RbWP2F (P4/mmm)

This crystal was modelled from RbWN2F (P4/mmm; itself a randomly generated crystal) by replacing N by P.

How was it computed?
The geometry is from r2SCAN (VASP, 520 eV cutoff) under symmetry constraints. Values from PBE (Quantum ESPRESSO) and the machine-learned potential PET-MAD-S 1.6 follow a separate relaxation.

Computing times, on virtual CPUs of a shared server
Method | k-points | One run
r2SCAN (VASP) | 10×10×9 | not given
r2SCAN (GPAW) | 10×10×9 | not given
PBE (Quantum ESPRESSO) | 10×10×9 | 3.4 min on 2 CPUs
r2SCAN (Quantum ESPRESSO) | 10×10×9 | 6.5 min on 8 CPUs
PET-MAD-S 1.6 | n/a | under 1 s on 1 CPU
One run is the wall time to compute the 5-atom cell from scratch, at fixed geometry with those k-points, plus any analysis of its bands, orbitals and charges, which differs between methods.

A machine-learned potential finds that this structure, once disturbed, distorts and gains at least 189 meV per atom. The density of states is a broadened average over interpolated bands, and can be 20% or more from the value at the Fermi level itself. The formation energy's elemental references include orthorhombic P.

Where are the atoms?
data_RbWP2F
_symmetry_space_group_name_H-M 'P4/mmm'
_symmetry_Int_Tables_number 123
_cell_length_a 4.698
_cell_length_b 4.698
_cell_length_c 4.562
_cell_angle_alpha 90
_cell_angle_beta 90
_cell_angle_gamma 90
loop_
_atom_site_label
_atom_site_fract_x
_atom_site_fract_y
_atom_site_fract_z
P1 0 0.5 0
F1 0 0 0.5
Rb1 0.5 0.5 0.5
W1 0 0 0

What does the calculation predict?
Formation energy (eV/atom): r2SCAN gives −0.644, PBE gives −0.536, PET-MAD-S 1.6 gives −0.672
Volume per atom (Å³): r2SCAN gives 20.14, PBE gives 20.45, PET-MAD-S 1.6 gives 19.78
Density of states at E_F (states/eV per atom): r2SCAN gives 0.51, PBE gives 0.55

It has no band gap in r2SCAN, and the states at the Fermi level are mainly W d and P p.

What is known of its stability?
At 0 K, PET-MAD-S 1.6 finds it unstable, with imaginary vibration at the zone centre (down to 70i cm⁻¹).